Relaxed point defects in LaScSe3 (Pnma)

Each is one defect in a periodic cell, named by the atoms that it adds and removes. Nearby atoms may have rearranged, and its site needn't be the most stable one. Unless it was free, the lattice is the bulk crystal's, which may come from another functional.

V in place of one Sc atom (La16Sc15Se48V, charge -2, atomic moments summing to 2 μB), loosely relaxed in r2SCAN:
80
Lattice="8.5083 -8.2165 0 8.5083 8.2165 0 0 0 14.1283" pbc="T T T"
Se 9.857 -5.134 0.192
Se 1.351 -1.032 0.194
Se 9.843 -1.027 0.209
Se 9.845 3.078 0.206
Sc 5.619 -5.122 0.728
Sc 5.563 -0.977 0.707
Sc 14.128 -1.04 0.727
Sc 5.563 3.032 0.706
Se 4.082 -3.074 1.616
Se 12.591 -3.087 1.617
Se 4.076 1.026 1.646
Se 12.605 1.027 1.622
La 9.272 -7.189 2.37
La 9.217 -3.098 2.428
La 9.204 1.028 2.448
La 9.216 5.137 2.429
Se 6.881 -5.14 3.039
Se 6.882 -1.029 3.018
Se 15.394 -1.023 3.037
Se 6.878 3.084 3.019
Se 11.141 -5.125 4.032
Se 2.627 -1.042 4.028
Se 11.14 -1.031 4.019
Se 11.144 3.082 4.021
La 4.968 -3.072 4.595
La 13.476 -3.085 4.595
La 4.968 1.026 4.577
La 13.476 1.028 4.598
Se 8.354 -7.192 5.428
Se 8.352 -3.085 5.437
Se 8.361 1.025 5.432
Se 8.356 5.133 5.435
Sc 9.877 -5.141 6.333
Sc 1.37 -1.026 6.332
Sc 9.882 -1.035 6.331
Sc 9.883 3.084 6.331
Se 5.595 -5.134 6.844
Se 5.59 -1.026 6.836
Se 14.102 -1.031 6.845
Se 5.59 3.079 6.835
Se 11.426 -3.086 7.291
Se 2.919 1.025 7.292
Se 11.43 1.025 7.285
Se 11.428 5.138 7.287
Sc 7.139 -3.078 7.798
Sc 7.136 1.027 7.784
Sc 15.655 1.027 7.793
Sc 7.14 5.133 7.796
Se 8.67 -5.138 8.693
Se 8.663 -1.023 8.684
Se 8.663 3.077 8.684
Se 8.669 7.192 8.692
La 12.07 -1.031 9.523
La 12.07 3.082 9.521
La 3.534 -1.021 9.558
La 3.529 3.067 9.562
Se 5.882 -3.084 10.108
Se 5.89 1.028 10.101
Se 14.396 1.027 10.107
Se 5.882 5.138 10.105
Se 10.138 -3.064 11.073
Se 1.661 1.025 11.146
Se 10.126 1.025 11.083
Se 10.139 5.115 11.072
La 7.861 -5.144 11.699
La 7.78 -1.04 11.677
La 7.785 3.098 11.679
La 7.861 7.203 11.699
Se 4.382 -0.986 12.506
Se 12.922 -1.028 12.5
Se 4.381 3.037 12.504
Se 12.923 3.076 12.501
Sc 11.402 -3.111 13.378
Sc 11.397 1.024 13.392
Sc 11.402 5.16 13.376
V 2.9 1.026 13.454
Se 7.165 -3.078 13.916
Se 7.169 1.027 13.913
Se 15.681 1.027 13.928
Se 7.167 5.132 13.918

V in place of one Sc atom (La16Sc15Se48V, charge -1, atomic moments summing to 2.5 μB), loosely relaxed in r2SCAN:
80
Lattice="8.5083 -8.2165 0 8.5083 8.2165 0 0 0 14.1283" pbc="T T T"
Se 9.86 -5.131 0.196
Se 1.353 -1.032 0.194
Se 9.844 -1.025 0.206
Se 9.845 3.077 0.205
Sc 5.615 -5.121 0.732
Sc 5.557 -0.978 0.712
Sc 14.125 -1.043 0.732
Sc 5.558 3.032 0.715
Se 4.076 -3.073 1.618
Se 12.585 -3.087 1.62
Se 4.066 1.028 1.643
Se 12.601 1.027 1.622
La 9.288 -7.192 2.364
La 9.231 -3.088 2.424
La 9.221 1.024 2.444
La 9.233 5.139 2.426
Se 6.889 -5.137 3.034
Se 6.882 -1.027 3.018
Se 15.398 -1.023 3.034
Se 6.886 3.083 3.017
Se 11.146 -5.128 4.032
Se 2.638 -1.041 4.031
Se 11.151 -1.032 4.023
Se 11.151 3.078 4.022
La 4.985 -3.077 4.592
La 13.495 -3.088 4.591
La 4.988 1.03 4.578
La 13.496 1.029 4.593
Se 8.353 -7.192 5.426
Se 8.351 -3.086 5.436
Se 8.361 1.025 5.431
Se 8.352 5.133 5.435
Sc 9.876 -5.139 6.328
Sc 1.367 -1.026 6.328
Sc 9.88 -1.035 6.324
Sc 9.881 3.087 6.325
Se 5.593 -5.135 6.845
Se 5.59 -1.027 6.836
Se 14.101 -1.031 6.843
Se 5.589 3.08 6.836
Se 11.427 -3.084 7.294
Se 2.92 1.025 7.288
Se 11.431 1.025 7.279
Se 11.429 5.136 7.292
Sc 7.141 -3.08 7.803
Sc 7.139 1.027 7.789
Sc 15.657 1.026 7.799
Sc 7.142 5.132 7.802
Se 8.672 -5.139 8.694
Se 8.664 -1.024 8.685
Se 8.666 3.079 8.684
Se 8.67 7.192 8.693
La 12.053 -1.025 9.525
La 12.054 3.077 9.524
La 3.515 -1.014 9.561
La 3.511 3.058 9.565
Se 5.877 -3.08 10.109
Se 5.883 1.028 10.098
Se 14.388 1.028 10.103
Se 5.875 5.137 10.106
Se 10.13 -3.065 11.076
Se 1.648 1.017 11.145
Se 10.123 1.024 11.086
Se 10.13 5.114 11.074
La 7.846 -5.156 11.704
La 7.765 -1.025 11.688
La 7.769 3.086 11.681
La 7.841 7.21 11.703
Se 4.388 -0.983 12.504
Se 12.927 -1.028 12.499
Se 4.393 3.039 12.506
Se 12.927 3.076 12.499
Sc 11.407 -3.11 13.373
V 2.902 1.028 13.444
Sc 11.402 1.025 13.385
Sc 11.407 5.162 13.37
Se 7.166 -3.08 13.913
Se 7.165 1.029 13.92
Se 15.682 1.026 13.937
Se 7.168 5.132 13.914

V in place of one Sc atom (La16Sc15Se48V, charge +1, atomic moments summing to 1.1 μB), loosely relaxed in r2SCAN:
80
Lattice="8.5083 -8.2165 0 8.5083 8.2165 0 0 0 14.1283" pbc="T T T"
Se 9.877 -5.185 0.188
Se 1.345 -1.001 0.19
Se 9.837 -1.031 0.232
Se 9.836 3.083 0.226
Sc 5.626 -5.138 0.742
Sc 5.611 -1.04 0.721
Sc 14.134 -1.023 0.741
Sc 5.605 3.085 0.715
Se 4.094 -3.087 1.604
Se 12.602 -3.081 1.602
Se 4.088 1.022 1.551
Se 12.602 1.025 1.603
La 9.213 -7.196 2.435
La 9.24 -3.105 2.475
La 9.213 1.03 2.469
La 9.243 5.138 2.472
Se 6.879 -1.025 3.036
Se 15.395 -1.029 3.049
Se 6.87 3.08 3.038
Se 6.886 -5.133 3.051
Se 11.153 -5.152 4
Se 2.636 -1.022 4.004
Se 11.137 -1.036 4.001
Se 11.144 3.081 4.005
La 4.977 -3.074 4.603
La 13.486 -3.08 4.601
La 4.985 1.025 4.607
La 13.479 1.025 4.605
Se 8.343 -7.192 5.448
Se 8.34 1.029 5.442
Se 8.34 -3.087 5.451
Se 8.342 5.138 5.45
Sc 9.888 -5.142 6.308
Sc 1.379 -1.027 6.315
Sc 9.876 -1.032 6.307
Sc 9.879 3.085 6.308
Se 5.594 -1.029 6.848
Se 5.595 3.081 6.846
Se 5.592 -5.134 6.852
Se 14.099 -1.03 6.85
Se 11.431 -3.085 7.271
Se 2.928 1.025 7.281
Se 11.434 1.025 7.265
Se 11.431 5.136 7.278
Sc 7.137 -3.087 7.823
Sc 7.143 1.024 7.81
Sc 15.652 1.024 7.817
Sc 7.14 5.141 7.821
Se 8.688 -5.148 8.682
Se 8.68 -1.032 8.672
Se 8.679 3.081 8.671
Se 8.69 7.201 8.688
La 3.535 -1.025 9.537
La 12.053 -1.031 9.514
La 3.535 3.077 9.535
La 12.05 3.08 9.517
Se 5.874 -3.062 10.138
Se 5.886 1.026 10.122
Se 14.391 1.029 10.126
Se 5.877 5.125 10.132
Se 10.132 -3.076 11.068
Se 10.131 1.024 11.068
Se 10.137 5.125 11.067
Se 1.676 1.021 11.182
La 7.805 -5.137 11.641
La 7.8 -1.019 11.645
La 7.795 3.079 11.643
La 7.816 7.19 11.654
Se 4.341 -0.956 12.543
Se 12.918 -1.02 12.517
Se 4.351 3.032 12.526
Se 12.916 3.077 12.52
Sc 11.394 -3.074 13.368
Sc 11.378 1.028 13.38
Sc 11.387 5.139 13.375
V 2.877 1.049 13.469
Se 7.182 -3.09 13.887
Se 7.171 1.028 13.896
Se 15.682 1.029 13.893
Se 7.174 5.136 13.889

V in place of one Sc atom (La16Sc15Se48V, atomic moments summing to 1.8 μB), relaxed in HSE06:
80
Lattice="8.5083 -8.2165 0 8.5083 8.2165 0 0 0 14.1283" pbc="T T T"
Se 9.855 -5.18 0.162
Se 1.346 -0.993 0.164
Se 9.839 -1.035 0.21
Se 9.84 3.087 0.209
Sc 5.613 -5.133 0.739
Sc 5.604 -1.005 0.72
Sc 14.121 -1.028 0.737
Sc 5.603 3.06 0.721
Se 4.087 -3.066 1.616
Se 12.596 -3.091 1.617
Se 4.037 1.026 1.572
Se 12.592 1.028 1.625
La 9.235 -7.19 2.405
La 9.244 -3.098 2.444
La 9.225 1.025 2.447
La 9.245 5.143 2.447
Se 6.892 -5.132 3.039
Se 6.878 -1.022 3.034
Se 15.4 -1.025 3.04
Se 6.879 3.08 3.033
Se 11.147 -5.14 4.018
Se 2.642 -1.027 4.017
Se 11.148 -1.035 4.013
Se 11.144 3.084 4.012
La 4.984 -3.082 4.605
La 13.49 -3.09 4.605
La 4.981 1.036 4.603
La 13.49 1.035 4.607
Se 8.346 -7.191 5.429
Se 8.343 -3.087 5.437
Se 8.344 1.025 5.431
Se 8.343 5.139 5.438
Sc 9.878 -5.138 6.322
Sc 1.372 -1.023 6.322
Sc 9.875 -1.031 6.318
Sc 9.874 3.085 6.317
Se 5.59 -1.027 6.846
Se 5.588 -5.131 6.859
Se 14.097 -1.03 6.854
Se 5.589 3.082 6.852
Se 11.435 -3.085 7.275
Se 2.928 1.027 7.28
Se 11.437 1.028 7.268
Se 11.436 5.138 7.272
Sc 7.148 -3.084 7.813
Sc 7.145 1.027 7.799
Sc 15.658 1.028 7.803
Sc 7.147 5.137 7.813
Se 8.689 -5.149 8.705
Se 8.679 -1.025 8.686
Se 8.68 3.082 8.686
Se 8.689 7.206 8.704
La 3.534 -1.025 9.526
La 12.045 -1.032 9.51
La 3.531 3.075 9.531
La 12.047 3.083 9.512
Se 5.873 -3.064 10.122
Se 5.883 1.03 10.109
Se 14.385 1.027 10.109
Se 5.872 5.122 10.125
Se 10.133 -3.085 11.073
Se 10.132 1.024 11.076
Se 10.133 5.134 11.073
Se 1.666 1.022 11.196
La 7.799 -5.136 11.688
La 7.791 -1.024 11.671
La 7.798 3.082 11.67
La 7.794 7.193 11.685
Se 4.368 -0.956 12.517
Se 12.925 -1.031 12.498
Se 4.356 2.987 12.525
Se 12.928 3.076 12.499
Sc 11.402 -3.096 13.375
V 2.871 1.005 13.429
Sc 11.394 1.026 13.387
Sc 11.406 5.143 13.373
Se 7.179 -3.081 13.914
Se 7.186 1.029 13.906
Se 15.681 1.026 13.924
Se 7.178 5.135 13.91

V in place of one Sc atom (La16Sc15Se48V, charge -1, atomic moments summing to 2.6 μB), relaxed in HSE06:
80
Lattice="8.5083 -8.2165 0 8.5083 8.2165 0 0 0 14.1283" pbc="T T T"
Se 9.853 -5.128 0.187
Se 1.341 -1.043 0.188
Se 9.832 -1.024 0.204
Se 9.832 3.075 0.204
Sc 5.623 -5.126 0.735
Sc 5.561 -0.986 0.722
Sc 14.132 -1.036 0.735
Sc 5.561 3.04 0.721
Se 4.083 -3.082 1.623
Se 12.591 -3.076 1.622
Se 12.599 1.028 1.618
Se 4.066 1.028 1.653
La 9.304 -7.192 2.364
La 9.235 -3.094 2.423
La 9.223 1.024 2.442
La 9.235 5.143 2.424
Se 6.894 -5.136 3.039
Se 6.888 -1.031 3.023
Se 15.402 -1.022 3.039
Se 6.889 3.088 3.021
Se 11.152 -5.127 4.03
Se 2.644 -1.043 4.029
Se 11.15 -1.029 4.02
Se 11.149 3.076 4.019
La 4.988 -3.08 4.595
La 13.496 -3.085 4.595
La 4.985 1.029 4.583
La 13.502 1.03 4.593
Se 8.355 -7.191 5.425
Se 8.349 -3.084 5.433
Se 8.351 1.025 5.432
Se 8.35 5.134 5.432
Sc 9.879 -5.138 6.329
Sc 1.372 -1.025 6.329
Sc 9.879 -1.033 6.326
Sc 9.878 3.086 6.326
Se 5.589 -5.136 6.845
Se 5.586 -1.027 6.835
Se 14.098 -1.028 6.842
Se 5.585 3.081 6.835
Se 11.433 -3.081 7.292
Se 2.925 1.026 7.287
Se 11.438 1.026 7.278
Se 11.435 5.133 7.291
Sc 7.141 -3.078 7.799
Sc 7.135 1.027 7.793
Sc 15.661 1.026 7.795
Sc 7.141 5.132 7.799
Se 8.675 -5.134 8.694
Se 8.666 -1.022 8.688
Se 8.666 3.079 8.688
Se 8.673 7.189 8.692
La 12.053 -1.025 9.522
La 12.054 3.075 9.523
La 3.505 -1.014 9.556
La 3.503 3.064 9.558
Se 5.873 -3.08 10.106
Se 5.866 1.029 10.103
Se 14.39 1.028 10.102
Se 5.873 5.137 10.107
Se 10.126 -3.071 11.077
Se 1.641 1.025 11.149
Se 10.12 1.024 11.081
Se 10.127 5.12 11.077
La 7.839 -5.149 11.698
La 7.748 -1.023 11.681
La 7.748 3.08 11.681
La 7.838 7.207 11.696
Se 4.405 -1.013 12.499
Se 12.93 -1.023 12.502
Se 4.399 3.053 12.5
Se 12.931 3.072 12.503
Sc 11.407 -3.104 13.377
V 2.903 1.014 13.439
Sc 11.394 1.026 13.383
Sc 11.406 5.153 13.378
Se 7.172 -3.074 13.921
Se 7.164 1.027 13.917
Se 15.707 1.028 13.932
Se 7.171 5.129 13.919

V in place of one Sc atom (La16Sc15Se48V, charge +2, atomic moments summing to 1.8 μB), relaxed in HSE06:
80
Lattice="8.5083 -8.2165 0 8.5083 8.2165 0 0 0 14.1283" pbc="T T T"
Se 9.858 -5.184 0.176
Se 1.345 -0.989 0.182
Se 9.829 -1.028 0.228
Se 9.827 3.079 0.222
Sc 5.632 -5.136 0.738
Sc 5.62 -1.035 0.727
Sc 14.139 -1.027 0.738
Sc 5.614 3.084 0.725
Se 4.074 1.023 1.541
Se 4.096 -3.083 1.599
Se 12.602 -3.08 1.599
Se 12.614 1.027 1.605
La 9.226 -7.188 2.44
La 9.246 -3.101 2.471
La 9.226 1.03 2.478
La 9.245 5.133 2.473
Se 6.893 -5.132 3.044
Se 6.879 -1.023 3.04
Se 15.402 -1.027 3.045
Se 6.873 3.08 3.039
Se 11.149 -5.152 3.998
Se 2.639 -1.019 3.997
Se 11.141 -1.035 4.005
Se 11.142 3.082 4.007
La 4.985 -3.082 4.58
La 13.491 -3.084 4.58
La 4.987 1.031 4.576
La 13.487 1.032 4.581
Se 8.366 -7.189 5.45
Se 8.362 -3.085 5.455
Se 8.36 1.027 5.453
Se 8.361 5.139 5.457
Sc 9.895 -5.137 6.318
Sc 1.387 -1.023 6.319
Sc 9.887 -1.029 6.318
Sc 9.887 3.085 6.318
Se 5.584 -5.134 6.837
Se 5.582 -1.028 6.821
Se 14.091 -1.028 6.833
Se 5.582 3.082 6.826
Se 11.443 -3.084 7.297
Se 2.934 1.028 7.305
Se 11.442 1.028 7.284
Se 11.442 5.14 7.297
Sc 7.132 -3.085 7.812
Sc 7.126 1.027 7.801
Sc 15.646 1.026 7.804
Sc 7.13 5.14 7.814
Se 8.672 -5.145 8.679
Se 8.657 -1.026 8.665
Se 8.656 3.082 8.665
Se 8.672 7.2 8.68
La 12.052 -1.023 9.535
La 12.051 3.075 9.536
La 3.526 -1.021 9.558
La 3.526 3.072 9.559
Se 5.872 -3.061 10.13
Se 5.877 1.03 10.119
Se 14.393 1.03 10.116
Se 5.871 5.12 10.133
Se 10.133 -3.078 11.065
Se 10.134 1.025 11.071
Se 10.132 5.127 11.066
Se 1.674 1.019 11.201
La 7.793 -1.014 11.644
La 7.792 3.072 11.643
La 7.798 -5.141 11.655
La 7.798 7.197 11.657
Se 4.341 -0.954 12.549
Se 12.911 -1.024 12.519
Se 4.333 2.997 12.549
Se 12.913 3.078 12.519
Sc 11.387 -3.082 13.371
V 2.869 1.012 13.448
Sc 11.383 1.028 13.385
Sc 11.386 5.134 13.373
Se 7.194 -3.086 13.892
Se 7.177 1.025 13.898
Se 15.695 1.027 13.904
Se 7.188 5.136 13.892

Ce in place of one La atom (CeLa15Sc16Se48, charge +1), relaxed in r2SCAN:
80
Lattice="8.5083 -8.2165 0 8.5083 8.2165 0 0 0 14.1283" pbc="T T T"
Se 9.844 -1.029 0.231
Se 9.845 3.078 0.229
Se 9.841 -5.177 0.294
Se 1.334 -0.991 0.298
Sc 5.635 -5.138 0.734
Sc 5.632 -1.034 0.747
Sc 14.145 -1.03 0.73
Sc 5.632 3.087 0.743
Se 4.11 -3.089 1.628
Se 12.618 -3.074 1.626
Se 4.116 1.027 1.623
Se 12.618 1.024 1.621
Ce 9.204 -7.195 2.44
La 9.24 -3.085 2.488
La 9.227 1.026 2.47
La 9.244 5.122 2.485
Se 6.938 -5.172 3.023
Se 6.894 -1.032 3.05
Se 15.452 -0.991 3.02
Se 6.891 3.089 3.048
Se 11.118 -5.172 3.982
Se 2.611 -1 3.984
Se 11.15 -1.033 4.018
Se 11.152 3.079 4.016
La 4.98 -3.077 4.612
La 13.493 -3.086 4.607
La 4.984 1.028 4.607
La 13.477 1.027 4.605
Se 8.355 -7.191 5.398
Se 8.339 -3.083 5.442
Se 8.339 1.024 5.444
Se 8.338 5.132 5.437
Sc 9.882 -5.133 6.303
Sc 1.371 -1.03 6.302
Sc 9.874 -1.025 6.318
Sc 9.873 3.077 6.313
Se 5.596 -5.135 6.824
Se 5.59 -1.027 6.846
Se 14.105 -1.026 6.826
Se 5.592 3.079 6.847
Se 11.432 -3.083 7.264
Se 2.918 1.025 7.266
Se 11.424 1.029 7.281
Se 11.426 5.135 7.268
Sc 7.142 -3.083 7.809
Sc 7.142 1.023 7.815
Sc 15.651 1.029 7.784
Sc 7.143 5.137 7.806
Se 8.678 -5.14 8.669
Se 8.677 -1.032 8.688
Se 8.677 3.086 8.686
Se 8.677 7.198 8.669
La 3.535 -1.028 9.514
La 12.033 -1.029 9.513
La 3.529 3.078 9.516
La 11.982 3.084 9.533
Se 5.862 -3.082 10.108
Se 5.869 1.029 10.119
Se 14.373 1.031 10.09
Se 5.869 5.136 10.106
Se 10.124 -3.095 11.093
Se 1.615 1.024 11.092
Se 10.127 1.023 11.089
Se 10.118 5.145 11.098
La 7.764 -5.133 11.628
La 7.769 7.193 11.632
La 7.797 -1.029 11.682
La 7.792 3.082 11.673
Se 4.397 -1.038 12.523
Se 12.921 -1.033 12.507
Se 4.396 3.087 12.522
Se 12.917 3.08 12.509
Sc 11.388 -3.073 13.399
Sc 2.894 1.028 13.396
Sc 11.396 1.024 13.394
Sc 11.391 5.124 13.402
Se 7.188 -3.097 13.897
Se 7.173 1.026 13.91
Se 15.696 1.027 13.9
Se 7.19 5.146 13.894

Ce in place of one La atom (CeLa15Sc16Se48, charge -1), loosely relaxed in r2SCAN:
80
Lattice="8.5083 -8.2165 0 8.5083 8.2165 0 0 0 14.1283" pbc="T T T"
Se 9.835 -5.145 0.247
Se 9.837 -1.024 0.231
Se 9.839 3.083 0.225
Se 1.329 -1.008 0.259
Sc 5.632 -5.132 0.73
Sc 5.623 -1.028 0.731
Sc 14.139 -1.013 0.726
Sc 5.621 3.088 0.732
Se 4.109 -3.083 1.629
Se 12.624 -3.068 1.631
Se 4.102 1.03 1.63
Se 12.611 1.036 1.622
Ce 9.226 -7.176 2.471
La 9.203 -3.113 2.465
La 9.208 1.031 2.466
La 9.208 5.138 2.468
Se 6.895 -5.146 3.036
Se 6.877 -1.023 3.048
Se 15.415 -1.004 3.033
Se 6.876 3.088 3.045
Se 11.13 -5.13 4.013
Se 2.612 -1.019 4.008
Se 11.139 -1.025 4.022
Se 11.132 3.084 4.023
La 4.979 -3.091 4.593
La 13.467 -3.083 4.609
La 4.955 1.035 4.593
La 13.458 1.044 4.599
Se 8.352 -7.184 5.424
Se 8.345 -3.075 5.442
Se 8.349 1.033 5.443
Se 8.348 5.134 5.44
Sc 9.872 -5.131 6.321
Sc 1.363 -1.026 6.325
Sc 9.871 -1.021 6.33
Sc 9.877 3.084 6.332
Se 5.585 -5.131 6.84
Se 5.584 -1.023 6.834
Se 14.093 -1.018 6.835
Se 5.582 3.082 6.848
Se 11.421 -3.079 7.282
Se 2.913 1.03 7.276
Se 11.424 1.03 7.286
Se 11.422 5.143 7.284
Sc 7.13 -3.077 7.796
Sc 7.13 1.032 7.798
Sc 15.641 1.035 7.783
Sc 7.129 5.143 7.793
Se 8.66 -5.132 8.681
Se 8.659 -1.024 8.689
Se 8.655 3.089 8.689
Se 8.654 7.199 8.684
La 3.532 -1.021 9.52
La 12.05 -1.024 9.526
La 3.538 3.078 9.524
La 12.044 3.082 9.526
Se 5.869 -3.074 10.109
Se 5.872 1.033 10.11
Se 14.383 1.034 10.1
Se 5.871 5.14 10.107
Se 10.125 -3.083 11.095
Se 1.613 1.03 11.092
Se 10.126 1.031 11.085
Se 10.121 5.145 11.094
La 7.789 -5.131 11.652
La 7.799 -1.018 11.671
La 7.797 3.087 11.67
La 7.785 7.201 11.66
Se 4.392 -1.022 12.51
Se 12.907 -1.021 12.505
Se 4.39 3.085 12.511
Se 12.91 3.083 12.509
Sc 11.385 -3.074 13.413
Sc 2.867 1.03 13.413
Sc 11.38 1.028 13.402
Sc 11.381 5.138 13.411
Se 7.17 -3.079 13.887
Se 7.166 1.032 13.907
Se 15.684 1.035 13.894
Se 7.169 5.144 13.897

Ce in place of one La atom (CeLa15Sc16Se48, atomic moments summing to 1 μB), loosely relaxed in r2SCAN:
80
Lattice="8.5083 -8.2165 0 8.5083 8.2165 0 0 0 14.1283" pbc="T T T"
Se 9.85 -5.155 0.236
Se 1.342 -1.025 0.234
Se 9.849 -1.036 0.217
Se 9.851 3.075 0.219
Sc 5.629 -5.139 0.73
Sc 5.628 -1.033 0.735
Sc 14.137 -1.028 0.732
Sc 5.626 3.078 0.735
Se 4.101 -3.087 1.617
Se 12.611 -3.082 1.618
Se 4.103 1.022 1.619
Se 12.607 1.025 1.615
Ce 9.231 -7.196 2.457
La 9.241 -3.108 2.459
La 9.233 1.016 2.456
La 9.229 5.132 2.456
Se 6.903 -5.151 3.033
Se 6.896 -1.035 3.039
Se 15.416 -1.018 3.033
Se 6.893 3.077 3.04
Se 11.146 -5.153 4.008
Se 2.629 -1.026 4.002
Se 11.15 -1.037 4.012
Se 11.149 3.075 4.012
La 4.983 -3.082 4.596
La 13.491 -3.086 4.595
La 4.98 1.02 4.599
La 13.489 1.022 4.592
Se 8.352 -7.195 5.423
Se 8.348 -3.088 5.435
Se 8.349 1.02 5.436
Se 8.347 5.127 5.434
Sc 9.879 -5.141 6.311
Sc 1.37 -1.033 6.31
Sc 9.88 -1.032 6.315
Sc 9.879 3.074 6.315
Se 5.595 -5.141 6.832
Se 5.595 -1.033 6.84
Se 14.104 -1.033 6.833
Se 5.594 3.076 6.839
Se 11.429 -3.088 7.276
Se 2.919 1.02 7.275
Se 11.429 1.02 7.28
Se 11.428 5.131 7.274
Sc 7.145 -3.088 7.798
Sc 7.145 1.022 7.8
Sc 15.654 1.021 7.79
Sc 7.146 5.13 7.799
Se 8.675 -5.142 8.677
Se 8.675 -1.033 8.68
Se 8.675 3.078 8.683
Se 8.675 7.187 8.676
La 3.533 -1.034 9.517
La 12.039 -1.036 9.523
La 3.532 3.072 9.517
La 12.038 3.074 9.517
Se 5.873 -3.086 10.101
Se 5.876 1.026 10.105
Se 14.384 1.024 10.098
Se 5.874 5.13 10.102
Se 10.127 -3.092 11.081
Se 1.619 1.018 11.08
Se 10.128 1.019 11.078
Se 10.129 5.131 11.079
La 7.784 -5.14 11.656
La 7.786 -1.031 11.658
La 7.791 3.081 11.672
La 7.784 7.184 11.655
Se 4.416 -1.034 12.502
Se 12.924 -1.037 12.501
Se 4.414 3.073 12.503
Se 12.926 3.076 12.499
Sc 11.395 -3.089 13.387
Sc 2.886 1.021 13.391
Sc 11.398 1.023 13.382
Sc 11.395 5.135 13.386
Se 7.178 -3.088 13.894
Se 7.176 1.021 13.901
Se 15.687 1.021 13.898
Se 7.176 5.134 13.899

Ce in place of one La atom (CeLa15Sc16Se48, atomic moments summing to 1 μB), relaxed in HSE06:
80
Lattice="8.5083 -8.2165 0 8.5083 8.2165 0 0 0 14.1283" pbc="T T T"
Se 9.843 -5.146 0.23
Se 1.332 -1.03 0.22
Se 9.842 -1.036 0.211
Se 9.839 3.076 0.208
Sc 5.628 -5.141 0.726
Sc 5.63 -1.032 0.73
Sc 14.138 -1.03 0.727
Sc 5.624 3.074 0.733
Se 4.103 -3.087 1.621
Se 12.608 -3.082 1.622
Se 4.101 1.021 1.623
Se 12.606 1.022 1.619
Ce 9.225 -7.201 2.45
La 9.237 1.013 2.448
La 9.239 5.134 2.449
La 9.241 -3.085 2.453
Se 6.908 -5.147 3.029
Se 6.89 -1.033 3.041
Se 15.411 -1.024 3.034
Se 6.897 3.08 3.038
Se 11.139 -5.147 4.003
Se 2.637 -1.028 4.006
Se 11.153 -1.035 4.016
Se 11.148 3.071 4.012
La 4.985 -3.091 4.601
La 13.494 -3.089 4.604
La 4.981 1.026 4.6
La 13.496 1.026 4.6
Se 8.35 -7.196 5.428
Se 8.349 -3.089 5.43
Se 8.349 1.018 5.432
Se 8.348 5.127 5.431
Sc 9.881 -5.141 6.316
Sc 1.373 -1.033 6.315
Sc 9.882 -1.033 6.321
Sc 9.88 3.075 6.318
Se 5.586 -5.141 6.842
Se 5.587 -1.033 6.84
Se 14.096 -1.032 6.838
Se 5.586 3.073 6.843
Se 11.438 -3.089 7.272
Se 2.93 1.02 7.271
Se 11.437 1.022 7.273
Se 11.438 5.13 7.27
Sc 7.145 -3.089 7.795
Sc 7.144 1.022 7.798
Sc 15.651 1.021 7.793
Sc 7.142 5.129 7.796
Se 8.676 -5.142 8.682
Se 8.674 -1.033 8.685
Se 8.677 3.079 8.683
Se 8.675 7.186 8.681
La 3.528 -1.033 9.514
La 12.036 -1.036 9.512
La 3.531 3.074 9.513
La 12.035 3.074 9.513
Se 5.874 -3.083 10.101
Se 5.873 1.021 10.103
Se 14.38 1.022 10.1
Se 5.876 5.135 10.105
Se 10.127 -3.093 11.08
Se 1.621 1.021 11.082
Se 10.131 1.017 11.077
Se 10.125 5.13 11.082
La 7.779 -5.143 11.663
La 7.784 -1.03 11.668
La 7.787 3.072 11.666
La 7.782 7.193 11.663
Se 4.417 -1.033 12.497
Se 12.926 -1.035 12.495
Se 4.416 3.072 12.499
Se 12.924 3.073 12.495
Sc 11.397 -3.087 13.387
Sc 2.884 1.02 13.396
Sc 11.396 1.021 13.386
Sc 11.398 5.133 13.388
Se 7.185 -3.089 13.902
Se 7.186 1.024 13.905
Se 15.694 1.023 13.905
Se 7.183 5.129 13.901

Ti in place of one La atom (La15Sc16Se48Ti, charge +1), relaxed in r2SCAN:
80
Lattice="8.5083 -8.2165 0 8.5083 8.2165 0 0 0 14.1283" pbc="T T T"
Se 9.833 -1.067 0.301
Se 9.833 3.12 0.3
Se 9.776 -5.341 0.406
Se 1.267 -0.817 0.407
Sc 5.54 -5.035 0.713
Sc 14.053 -1.13 0.713
Sc 5.707 -1.013 0.751
Sc 5.709 3.066 0.754
Ti 8.4 -7.192 1.384
Se 12.615 -3.13 1.639
Se 4.104 -3.032 1.637
Se 4.245 1.029 1.624
Se 12.622 1.025 1.622
La 9.22 1.026 2.519
La 9.345 -3.193 2.6
La 9.351 5.246 2.6
Se 7.11 -5.392 2.828
Se 15.624 -0.766 2.826
Se 6.957 -1.089 3.058
Se 6.96 3.147 3.058
Se 11.181 -1.033 4.038
Se 11.183 3.08 4.037
Se 11.304 -5.118 4.105
Se 2.801 -1.051 4.106
La 5.026 1.028 4.609
La 13.531 1.026 4.627
La 13.441 -3.12 4.707
La 4.942 -3.044 4.702
Se 8.337 -3.152 5.443
Se 8.335 5.202 5.441
Se 8.351 -7.192 5.483
Se 8.339 1.025 5.466
Sc 9.912 -5.198 6.303
Sc 1.406 -0.97 6.302
Sc 9.871 -1.049 6.313
Sc 9.873 3.103 6.312
Se 5.6 -5.141 6.858
Se 5.623 -1.031 6.902
Se 14.106 -1.025 6.859
Se 5.621 3.083 6.903
Se 11.424 -3.084 7.306
Se 2.954 1.023 7.338
Se 11.425 1.024 7.254
Se 11.426 5.133 7.307
Sc 7.157 -3.092 7.827
Sc 7.152 1.025 7.847
Sc 15.681 1.025 7.806
Sc 7.158 5.143 7.826
Se 8.702 -5.135 8.686
Se 8.704 -1.036 8.694
Se 8.705 3.089 8.692
Se 8.703 7.187 8.685
La 3.521 -1.028 9.549
La 12.018 -1.03 9.491
La 3.52 3.075 9.548
La 12.016 3.077 9.49
Se 5.868 -3.077 10.119
Se 14.351 1.027 10.104
Se 5.869 5.129 10.12
Se 5.878 1.028 10.156
Se 10.106 -3.098 11.118
Se 10.125 1.023 11.094
Se 10.11 5.144 11.114
Se 1.61 1.022 11.152
La 7.759 -5.103 11.53
La 7.755 7.157 11.527
La 7.803 -1.016 11.659
La 7.805 3.069 11.658
Se 12.849 -1.043 12.512
Se 12.849 3.091 12.511
Se 4.356 -1.062 12.565
Se 4.357 3.115 12.566
Sc 11.344 -3.055 13.412
Sc 11.32 1.025 13.44
Sc 11.347 5.107 13.409
Sc 2.947 1.028 13.456
Se 15.426 1.026 13.635
Se 7.196 -3.131 13.843
Se 7.197 5.185 13.84
Se 7.227 1.027 13.861
